Relaxed structures: Fm-3m LaN(100) on Fm-3m MgO(100)

5 cells of LaN(100) on 8 of MgO(100), with [031] along [001]; the film is strained by +0.1% and +0.1% in the plane and +0.2% along its normal. The learned potential PET-MAD placed the film on the substrate, for up to three pairs of terminations. DFT then relaxed up to 6 Å on each side of the interface, with the rest of the substrate held and the rest of the film rigid, and the same atoms of each slab alone.

The interface (45 La, 72 Mg, 45 N and 72 O atoms), relaxed in r2SCAN+rVV10:
234
Lattice="5.9181 5.9181 0 -5.9181 5.9181 0 0 0 53.76" pbc="T T F"
O 1.477 1.479 6.63
Mg -0.003 2.959 6.646
Mg 2.956 2.959 6.646
O -1.482 4.438 6.63
O 1.477 4.438 6.63
O 4.436 4.438 6.63
Mg -2.962 5.918 6.646
Mg -0.003 5.918 6.646
Mg 2.956 5.918 6.646
Mg 5.915 5.918 6.646
O -1.482 7.397 6.63
O 1.477 7.398 6.63
O 4.436 7.397 6.63
Mg -0.003 8.877 6.646
Mg 2.956 8.877 6.646
O 1.477 10.357 6.63
Mg 1.477 1.479 8.734
Mg -1.482 4.439 8.734
Mg 1.477 4.439 8.734
Mg 4.436 4.439 8.734
Mg -1.482 7.397 8.734
Mg 1.477 7.397 8.734
Mg 4.436 7.397 8.734
Mg 1.477 10.357 8.734
O -0.003 2.958 8.753
O 2.956 2.959 8.753
O -2.962 5.918 8.753
O -0.003 5.918 8.753
O 2.956 5.918 8.753
O 5.915 5.918 8.753
O -0.003 8.877 8.753
O 2.956 8.877 8.753
O 1.478 1.479 10.846
Mg -0.002 2.959 10.828
Mg 2.957 2.959 10.828
O -1.481 4.438 10.846
O 1.478 4.438 10.846
O 4.437 4.438 10.846
Mg -2.961 5.918 10.828
Mg -0.002 5.918 10.828
Mg 2.957 5.918 10.828
Mg 5.916 5.918 10.828
O -1.481 7.397 10.846
O 1.478 7.397 10.846
O 4.437 7.397 10.846
Mg -0.002 8.877 10.828
Mg 2.957 8.877 10.828
O 1.478 10.356 10.846
O 0 0 12.928
Mg -1.48 1.48 12.928
Mg 1.48 1.48 12.928
O -2.959 2.959 12.928
O 0 2.959 12.928
O 2.959 2.959 12.928
Mg -4.439 4.439 12.928
Mg -1.48 4.439 12.928
Mg 1.479 4.439 12.928
Mg 4.439 4.439 12.928
O -2.959 5.918 12.928
O 0 5.918 12.928
O 2.959 5.918 12.928
Mg -1.48 7.398 12.928
Mg 1.479 7.398 12.928
O 0 8.877 12.928
Mg 0 0 15.021
O -1.48 1.48 15.021
O 1.48 1.48 15.021
Mg -2.959 2.959 15.021
Mg 0 2.959 15.021
Mg 2.959 2.959 15.021
O -4.439 4.439 15.021
O -1.48 4.439 15.021
O 1.479 4.439 15.021
O 4.439 4.439 15.021
Mg -2.959 5.918 15.021
Mg 0 5.918 15.021
Mg 2.959 5.918 15.021
O -1.48 7.398 15.021
O 1.479 7.398 15.021
Mg 0 8.877 15.021
O 0 0 17.113
Mg -1.48 1.48 17.113
Mg 1.48 1.48 17.113
O -2.959 2.959 17.113
O 0 2.959 17.113
O 2.959 2.959 17.113
Mg -4.439 4.439 17.113
Mg -1.48 4.439 17.113
Mg 1.479 4.439 17.113
Mg 4.439 4.439 17.113
O -2.959 5.918 17.113
O 0 5.918 17.113
O 2.959 5.918 17.113
Mg -1.48 7.398 17.113
Mg 1.479 7.398 17.113
O 0 8.877 17.113
O -1.472 1.475 19.216
O 1.472 1.484 19.216
Mg 0.009 2.963 19.216
Mg 2.953 2.968 19.224
O -1.474 4.444 19.203
O 1.482 4.443 19.224
Mg -2.965 5.928 19.198
Mg 0.01 5.923 19.215
Mg 2.965 5.908 19.224
Mg 5.909 5.914 19.215
O -1.483 7.401 19.214
O 1.483 7.394 19.215
Mg -0.01 8.872 19.214
Mg 2.965 8.867 19.198
O -1.482 10.352 19.224
O 1.474 10.351 19.202
Mg 1.471 1.51 21.326
O -2.941 2.946 21.257
O 0.009 2.976 21.327
Mg -1.462 4.456 21.264
O -2.976 5.931 21.257
O 0.015 5.933 21.32
Mg -1.511 7.426 21.321
Mg 1.511 7.369 21.321
Mg 4.447 7.368 21.326
O -0.014 8.862 21.318
Mg 1.463 10.339 21.262
O -0.009 11.819 21.324
O 2.942 2.969 21.354
Mg 4.399 4.423 21.379
Mg 1.519 4.452 21.381
O 2.976 5.908 21.356
Mg -2.919 2.989 23.255
O -1.512 4.489 23.329
Mg -3 5.889 23.255
O 1.51 10.306 23.325
Mg -0.055 3.025 23.397
Mg -0.026 5.972 23.377
Mg 0.027 8.825 23.372
Mg 0.055 11.769 23.39
O 1.43 1.443 23.466
O -1.431 1.515 23.467
O -1.529 7.367 23.453
O 1.531 7.429 23.454
O 1.435 4.484 23.603
O -1.433 10.31 23.601
Mg 3.051 5.981 23.748
Mg 2.869 2.89 23.758
La -0.011 1.46 26.317
N 2.542 2.696 26.341
La 1.176 4.949 26.329
N 3.394 6.177 26.35
La -2.316 6.256 26.348
La 2.302 8.487 26.343
La -1.169 9.801 26.332
N -1.05 3.729 26.517
N -4.834 5.149 26.52
N 0.008 7.394 26.51
N -0.003 1.465 28.842
N -2.353 6.231 28.761
N 2.349 8.528 28.765
La 2.378 2.66 28.895
La -1.181 3.803 28.895
La -4.736 5.035 28.896
N 1.214 4.976 28.902
La 3.539 6.179 28.898
La 0.001 7.377 28.923
N -1.212 9.783 28.895
La 0.001 1.462 31.579
N 2.368 2.646 31.579
N -1.183 3.829 31.579
N -4.734 5.013 31.579
La 1.184 5.013 31.579
La -2.367 6.196 31.579
N 3.552 6.196 31.579
N 0.001 7.38 31.579
La 2.368 8.564 31.579
La -1.183 9.747 31.579
N 0.001 1.462 34.23
La 2.368 2.646 34.23
La -1.183 3.829 34.23
La -4.734 5.013 34.23
N 1.184 5.013 34.23
N -2.367 6.196 34.23
La 3.552 6.196 34.23
La 0.001 7.38 34.23
N 2.368 8.564 34.23
N -1.183 9.747 34.23
La 0.001 1.462 36.882
N 2.368 2.646 36.882
N -1.183 3.829 36.882
N -4.734 5.013 36.882
La 1.184 5.013 36.882
La -2.367 6.196 36.882
N 3.552 6.196 36.882
N 0.001 7.38 36.882
La 2.368 8.564 36.882
La -1.183 9.747 36.882
N 0.001 1.462 39.534
La 2.368 2.646 39.534
La -1.183 3.829 39.534
La -4.734 5.013 39.534
N 1.184 5.013 39.534
N -2.367 6.196 39.534
La 3.552 6.196 39.534
La 0.001 7.38 39.534
N 2.368 8.564 39.534
N -1.183 9.747 39.534
La 0.001 1.462 42.185
N 2.368 2.646 42.185
N -1.183 3.829 42.185
N -4.734 5.013 42.185
La 1.184 5.013 42.185
La -2.367 6.196 42.185
N 3.552 6.196 42.185
N 0.001 7.38 42.185
La 2.368 8.564 42.185
La -1.183 9.747 42.185
La 2.371 2.647 44.777
La -1.18 3.83 44.777
La -4.731 5.014 44.777
La 3.554 6.197 44.777
La 0.004 7.381 44.777
N -0.004 1.467 44.859
N 1.179 5.018 44.859
N -2.371 6.202 44.859
N 2.363 8.569 44.859
N -1.188 9.753 44.859
N 2.366 2.639 47.211
N -1.185 3.823 47.211
N -4.736 5.007 47.211
N 3.549 6.19 47.211
N -0.002 7.374 47.211
La 0.002 1.465 47.304
La 1.186 5.016 47.304
La -2.365 6.199 47.304
La 2.369 8.567 47.304
La -1.182 9.75 47.304

The strained slab of Fm-3m LaN(100) alone (45 La and 45 N atoms), relaxed in r2SCAN+rVV10:
90
Lattice="5.9181 5.9181 0 -5.9181 5.9181 0 0 0 34.56" pbc="T T F"
La 0.049 1.477 6.74
La 1.232 5.029 6.74
La -2.318 6.212 6.739
La 2.416 8.58 6.74
La -1.135 9.764 6.74
N 2.265 2.591 6.894
N -1.286 3.776 6.894
N -4.837 4.959 6.894
N 3.45 6.141 6.894
N -0.101 7.325 6.894
N 0.015 1.464 9.206
N 1.198 5.015 9.206
N -2.352 6.199 9.206
N 2.382 8.566 9.206
N -1.169 9.75 9.206
La 2.387 2.646 9.297
La -1.164 3.83 9.297
La -4.714 5.013 9.297
La 3.571 6.197 9.297
La 0.02 7.38 9.297
La 0.007 1.457 11.977
N 2.374 2.64 11.977
N -1.177 3.824 11.977
N -4.728 5.008 11.977
La 1.19 5.008 11.977
La -2.361 6.191 11.977
N 3.557 6.191 11.977
N 0.007 7.375 11.977
La 2.374 8.559 11.977
La -1.177 9.742 11.977
N 0.007 1.457 14.629
La 2.374 2.64 14.629
La -1.177 3.824 14.629
La -4.728 5.008 14.629
N 1.19 5.008 14.629
N -2.361 6.191 14.629
La 3.557 6.191 14.629
La 0.007 7.375 14.629
N 2.374 8.559 14.629
N -1.177 9.742 14.629
La 0.007 1.457 17.28
N 2.374 2.64 17.28
N -1.177 3.824 17.28
N -4.728 5.008 17.28
La 1.19 5.008 17.28
La -2.361 6.191 17.28
N 3.557 6.191 17.28
N 0.007 7.375 17.28
La 2.374 8.559 17.28
La -1.177 9.742 17.28
N 0.007 1.457 19.932
La 2.374 2.64 19.932
La -1.177 3.824 19.932
La -4.728 5.008 19.932
N 1.19 5.008 19.932
N -2.361 6.191 19.932
La 3.557 6.191 19.932
La 0.007 7.375 19.932
N 2.374 8.559 19.932
N -1.177 9.742 19.932
La 0.007 1.457 22.584
N 2.374 2.64 22.584
N -1.177 3.824 22.584
N -4.728 5.008 22.584
La 1.19 5.008 22.584
La -2.361 6.191 22.584
N 3.557 6.191 22.584
N 0.007 7.375 22.584
La 2.374 8.559 22.584
La -1.177 9.742 22.584
La 2.377 2.641 25.176
La -1.174 3.825 25.176
La -4.725 5.009 25.176
La 3.56 6.192 25.176
La 0.009 7.376 25.176
N 0.002 1.462 25.257
N 1.185 5.013 25.257
N -2.366 6.197 25.257
N 2.369 8.564 25.257
N -1.182 9.748 25.257
N 2.371 2.634 27.609
N -1.179 3.818 27.609
N -4.73 5.002 27.609
N 3.555 6.185 27.609
N 0.004 7.369 27.609
La 0.008 1.46 27.702
La 1.192 5.011 27.702
La -2.359 6.194 27.702
La 2.375 8.562 27.702
La -1.176 9.745 27.702
